Relaxed point defects in K3VSe4 (Pnma)

Each is one defect in a periodic cell, named by the atoms that it adds and removes. Nearby atoms may have rearranged, and its site needn't be the most stable one. Unless it was free, the lattice is the bulk crystal's, which may come from another functional.

One interstitial Ag atom (AgK24Se32V8, net moment 1 μB), relaxed in r2SCAN+rVV10 with the lattice free:
65
Lattice="-9.6249 0 -9.4962 9.5726 0 -9.4468 0.0785 -10.748 28.4145" pbc="T T T"
K 0.408 -0.49 -12.259
K -4.26 -0.449 -11.492
K 5.239 -0.49 -11.393
Se -7.838 -0.734 -9.133
Se 1.512 -0.796 -9.004
K -1.332 -2.688 -8.662
K 3.52 -2.688 -5.616
K -5.909 -2.688 -5.465
Se 0.053 -2.688 -5.464
Se 6.414 -0.762 -5.288
Se -3.149 -0.807 -5.184
V -2.041 -2.688 -4.544
K 0.484 -4.889 -2.807
K 0.484 -0.486 -2.807
Se 2.999 -2.688 -2.509
Se -6.749 -2.688 -2.439
Se -1.879 -2.688 -2.278
Se 7.665 -2.688 -2.287
Se -1.615 -6.129 -0.45
V 2.876 -2.688 -0.269
V -6.984 -2.688 -0.193
Se 1.787 -4.642 0.363
Se -4.902 -2.688 0.733
Se 4.935 -2.688 0.696
K -1.871 -2.688 0.979
K -5.32 -5.866 1.937
Ag 1.099 -2.688 1.878
K 4.373 -5.87 1.982
K -0.463 -5.872 2.796
Se -3.159 -4.614 4.159
Se 0.171 -2.688 4.163
Se 6.476 -4.568 4.312
V 2.085 -8.052 4.585
V -2.113 -2.688 4.852
Se -6.407 -6.199 5.207
Se 3.197 -6.182 5.237
Se -0.024 -8.063 5.482
K 0.46 -4.886 6.684
K -4.208 -4.926 7.451
K 5.291 -4.885 7.55
K 1.359 -8.019 8.609
Se -4.805 -8.084 8.716
Se 4.794 -8.039 8.741
Se -1.58 -6.241 8.979
V -2.698 -8.101 9.628
V 6.9 -8.022 9.653
Se 1.565 -4.579 9.939
Se 1.946 -8.08 11.789
Se -7.652 -8.044 11.764
Se -2.871 -8.075 11.887
Se 6.727 -8.048 11.912
K -0.437 -10.252 12.268
K -0.458 -5.886 12.254
V 2.112 -8.071 14.056
Se -6.381 -9.924 14.679
Se 3.224 -9.942 14.709
K -3.434 -8.085 15.037
Se 0.003 -8.061 14.953
K 6.165 -8.038 15.061
K 1.385 -8.104 18.081
Se 8.037 -9.995 18.517
Se -1.554 -9.883 18.45
K -5.174 -10.253 20.9
K 4.331 -10.258 20.905
K -0.432 -10.238 21.726
